Relaxed crystal structures

Zn8Se7S (F-43m), relaxed in r2SCAN+rVV10:
{"group": "F-43m", "cell": {"a": 11.214}, "sites": [["Zn", "16e", 0.1253, 0.1253, 0.1253], ["Zn", "16e", 0.6215, 0.6215, 0.6215], ["Se", "4a", 0, 0, 0], ["Se", "24g", 0.5006, 0.25, 0.25], ["S", "4b", 0.5, 0.5, 0.5]]}

Zn3SeS2 (Cc), relaxed in r2SCAN+rVV10:
{"group": "Cc", "cell": {"a": 6.685, "b": 11.579, "c": 6.681, "beta": 109.44}, "sites": [["Zn", "4a", 0, 0.0828, 0], ["Zn", "4a", 0.0153, 0.2437, 0.5011], ["Zn", "4a", 0.0186, 0.4101, 0.0135], ["Se", "4a", 0.386, 0.0848, 0.129], ["S", "4a", 0.3858, 0.2524, 0.6301], ["S", "4a", 0.3865, 0.4171, 0.1297]]}

Zn4BeS5 (I-4m2), relaxed in r2SCAN+rVV10:
{"group": "I-4m2", "cell": {"a": 3.712, "c": 26.542}, "sites": [["Zn", "4e", 0, 0, 0.1981], ["Zn", "4e", 0, 0, 0.4057], ["Be", "2a", 0, 0, 0], ["S", "2c", 0, 0.5, 0.25], ["S", "4f", 0, 0.5, 0.042], ["S", "4f", 0, 0.5, 0.6462]]}

Zn4BeS5 (I-4), relaxed in r2SCAN+rVV10:
{"group": "I-4", "cell": {"a": 8.313, "c": 5.272}, "sites": [["Be", "2a", 0, 0, 0], ["Zn", "8g", 0.2049, 0.3983, -0.0002], ["S", "8g", 0.0917, 0.1882, 0.2302], ["S", "2d", 0, 0.5, 0.75]]}
